Relaxed surfaces of MgC2B2 (Pbcm)

Miller indices refer to the conventional cell with roughly a = 5.5 Å, b = 4.7 Å, c = 7.3 Å. A slab's termination, or an adsorbate's site, needn't be the most stable one. Unless it was free, the lattice is the bulk crystal's, which may come from another functional.

A (001) slab (8 B, 8 C and 4 Mg atoms), relaxed in RPBE:
20
Lattice="4.7839 0 0 0 5.5133 0 0 0 21.7949" pbc="T T F"
Mg 3.577 4.838 7.401
B 0.417 2.043 8.937
C 4.393 3.401 8.914
C 1.98 2.022 9.042
B 2.782 3.352 8.995
B 0.456 4.772 9.011
C 4.413 0.647 9.067
B 2.802 0.69 9.077
C 2.03 4.781 9.059
Mg 1.178 0.97 10.922
Mg 3.606 4.544 10.873
C 2.753 0.733 12.735
B 1.982 4.823 12.718
C 0.371 4.866 12.728
B 4.328 0.741 12.784
B 2.002 2.162 12.799
C 2.804 3.491 12.753
C 0.391 2.112 12.881
B 4.367 3.47 12.858
Mg 1.207 0.675 14.393

A (001) slab with C added as an adsorbate (16 B, 17 C and 8 Mg atoms), relaxed in RPBE with the first 22 atoms held:
41
Lattice="4.7839 5.5133 0 -4.7839 5.5133 0 0 0 21.7949" pbc="T T F"
Mg -1.207 4.838 6.151
Mg 3.577 4.838 6.151
B 0.417 2.043 7.687
B -2.002 3.352 7.745
C -0.391 3.401 7.664
B 2.782 3.352 7.745
B 0.417 7.557 7.687
C -0.391 8.915 7.664
C -0.371 0.647 7.817
C -2.753 4.781 7.809
B 0.456 4.772 7.761
C 2.03 4.781 7.809
B -1.982 6.203 7.827
C -0.371 6.161 7.817
B 2.802 6.203 7.827
C -2.804 7.535 7.792
C 1.98 7.535 7.792
B 0.456 10.285 7.761
Mg -1.178 4.544 9.623
Mg 3.606 4.544 9.623
Mg -3.606 6.483 9.672
Mg 1.178 6.483 9.672
C -2.021 6.229 11.412
C 0.344 10.355 11.432
C 2.802 3.464 11.511
C 0.361 4.824 11.496
B 1.975 4.792 11.503
B -2.867 4.895 11.52
B -0.448 6.228 11.538
B -2.773 7.652 11.526
B -0.463 0.702 11.582
C 2.739 6.216 11.587
B -0.426 8.95 11.618
C 0.4 2.067 11.673
B -0.316 3.427 11.75
C 0.388 7.583 11.683
B 1.954 7.555 11.749
C -1.942 3.407 12.096
C -2.45 4.266 13.021
Mg 1.043 6.027 13.337
Mg -3.514 6.133 13.257

A (001) slab with C added as an adsorbate (16 B, 17 C and 8 Mg atoms), relaxed in RPBE with the first 22 atoms held:
41
Lattice="4.7839 5.5133 0 -4.7839 5.5133 0 0 0 21.7949" pbc="T T F"
Mg -1.207 4.838 6.151
Mg 3.577 4.838 6.151
B 0.417 2.043 7.687
B -2.002 3.352 7.745
C -0.391 3.401 7.664
B 2.782 3.352 7.745
B 0.417 7.557 7.687
C -0.391 8.915 7.664
C -0.371 0.647 7.817
C -2.753 4.781 7.809
B 0.456 4.772 7.761
C 2.03 4.781 7.809
B -1.982 6.203 7.827
C -0.371 6.161 7.817
B 2.802 6.203 7.827
C -2.804 7.535 7.792
C 1.98 7.535 7.792
B 0.456 10.285 7.761
Mg -1.178 4.544 9.623
Mg 3.606 4.544 9.623
Mg -3.606 6.483 9.672
Mg 1.178 6.483 9.672
C 0.425 10.412 11.175
B -2.729 4.886 11.512
C 0.363 4.909 11.487
C -2.029 6.304 11.502
B -0.459 6.305 11.529
C -1.983 3.526 11.57
B -0.412 3.51 11.645
C 2.764 3.542 11.602
B 1.959 4.885 11.567
C 2.734 6.29 11.635
B -2.799 7.714 11.59
B -0.49 0.837 11.743
C 0.391 2.142 11.736
C 0.375 7.664 11.703
B 1.981 7.71 11.654
B -0.474 8.987 11.796
C 0.148 10.389 12.553
Mg 1.055 6.202 13.29
Mg -3.325 6.399 13.453

A (001) slab (16 B, 16 C and 8 Mg atoms), relaxed in RPBE with the first 22 atoms held:
40
Lattice="4.7839 5.5133 0 -4.7839 5.5133 0 0 0 21.7949" pbc="T T F"
Mg -1.207 4.838 6.151
Mg 3.577 4.838 6.151
B 0.417 2.043 7.687
B -2.002 3.352 7.745
C -0.391 3.401 7.664
B 2.782 3.352 7.745
B 0.417 7.557 7.687
C -0.391 8.915 7.664
C -0.371 0.647 7.817
C -2.753 4.781 7.809
B 0.456 4.772 7.761
C 2.03 4.781 7.809
B -1.982 6.203 7.827
C -0.371 6.161 7.817
B 2.802 6.203 7.827
C -2.804 7.535 7.792
C 1.98 7.535 7.792
B 0.456 10.285 7.761
Mg -1.178 4.544 9.623
Mg 3.606 4.544 9.623
Mg -3.606 6.483 9.672
Mg 1.178 6.483 9.672
B -0.456 0.739 11.534
C -1.981 3.488 11.504
C 2.804 3.488 11.503
B -2.801 4.822 11.467
B 1.983 4.821 11.468
C 0.371 4.862 11.477
C -2.031 6.243 11.482
C 2.753 6.242 11.488
B -0.456 6.253 11.531
B -2.782 7.673 11.546
B 2.003 7.672 11.549
C 0.371 10.376 11.479
C 0.39 2.109 11.628
B -0.416 3.468 11.606
C 0.39 7.621 11.629
B -0.416 8.981 11.607
Mg -3.573 6.187 13.141
Mg 1.205 6.185 13.142
